Relaxed surfaces of Mn5Al3V2Co2 (Immm)

Miller indices refer to the conventional cell with roughly a = 12.5 Å, b = 4.2 Å, c = 5.9 Å. A slab's termination, or an adsorbate's site, needn't be the most stable one. Unless it was free, the lattice is the bulk crystal's, which may come from another functional.

A (001) slab (12 Al, 8 Co, 20 Mn and 8 V atoms, net moment 10.3 μB), relaxed in r2SCAN with the first 24 atoms held:
48
Lattice="4.0641 0 0 0 12.3227 0 0 0 25.2805" pbc="T T F"
Al 0 0 10.332
V 2.032 2.082 10.332
Al 0 4.235 10.332
Mn 2.032 6.161 10.332
Al 0 8.088 10.332
V 2.032 10.24 10.332
Co 2.032 0 11.828
Mn 0 2.097 11.818
Mn 0 10.225 11.818
Mn 2.032 4.064 11.897
Co 0 6.161 11.887
Mn 2.032 8.259 11.897
Mn 0 0 13.384
Al 2.032 1.927 13.384
V 0 4.079 13.384
Al 2.032 6.161 13.384
V 0 8.244 13.384
Al 2.032 10.396 13.384
Co 2.032 0 14.939
Mn 0 2.097 14.949
Mn 2.032 4.064 14.87
Co 0 6.161 14.88
Mn 2.032 8.259 14.87
Mn 0 10.225 14.949
Mn 0 0 7.284
Al 2.032 1.92 7.277
V 0 3.908 7.348
V 0 8.415 7.348
Al 2.032 10.403 7.277
Al 2.032 6.161 7.39
Co 2.032 0 8.827
Mn 0 2.093 8.838
Mn 2.032 4.05 8.753
Co 0 6.161 8.751
Mn 2.032 8.273 8.753
Mn 0 10.23 8.838
Al 0 0 16.418
Al 0 4.203 16.448
Mn 2.032 6.161 16.395
Al 0 8.12 16.448
V 2.032 2.083 16.503
V 2.032 10.24 16.503
Co 2.032 0 17.822
Co 0 6.161 17.85
Mn 0 1.98 18.185
Mn 2.032 4.268 18.194
Mn 2.032 8.054 18.194
Mn 0 10.343 18.185

A (101) slab (12 Al, 8 Co, 20 Mn and 8 V atoms, net moment 10.5 μB), relaxed in r2SCAN:
48
Lattice="7.1697 0 0 -2.3037 7.7948 0 0 0 25.4988" pbc="T T F"
Al 1.137 0.359 7.398
Mn 0.587 4.396 7.427
Mn 3.574 1.053 7.718
V 6.053 1.795 8.329
V 4.945 5.693 8.367
Co 1.396 2.421 8.701
Co 0.185 6.53 8.687
Al 3.648 3.265 9.119
Al 2.535 7.04 9.126
Mn -1.026 3.95 9.541
Mn 0.112 0.02 9.626
Mn 1.482 4.675 9.965
Mn 2.609 0.775 10.097
Mn 5.047 1.494 10.458
Mn 3.933 5.399 10.521
Al 0.368 2.231 10.888
Al -0.758 6.131 10.89
Co 2.695 2.94 11.415
Co 1.564 6.796 11.417
V 5.12 3.63 11.826
V 3.949 7.525 11.848
Mn 0.336 4.333 12.349
Mn 1.448 0.433 12.363
Al 3.879 1.155 12.727
Al 2.763 5.046 12.772
Mn 6.306 1.868 13.149
Mn 5.194 5.768 13.136
V 1.522 2.571 13.672
V 0.389 6.47 13.651
Co 3.947 3.261 14.084
Co 2.774 7.2 14.082
Al 0.23 0.07 14.608
Al -0.896 3.97 14.611
Mn 2.71 0.802 14.978
Mn 1.595 4.707 15.04
Mn 4.033 5.425 15.402
Mn 5.161 1.525 15.534
Mn -0.64 6.18 15.873
Mn 0.498 2.251 15.958
Al 2.995 2.935 16.38
Al 1.803 6.955 16.373
Co 5.246 3.78 16.797
Co 4.154 7.466 16.812
V 1.697 0.508 17.132
V 0.589 4.406 17.17
Mn 3.068 5.148 17.781
Mn 6.055 1.805 18.071
Al -1.664 5.842 18.101
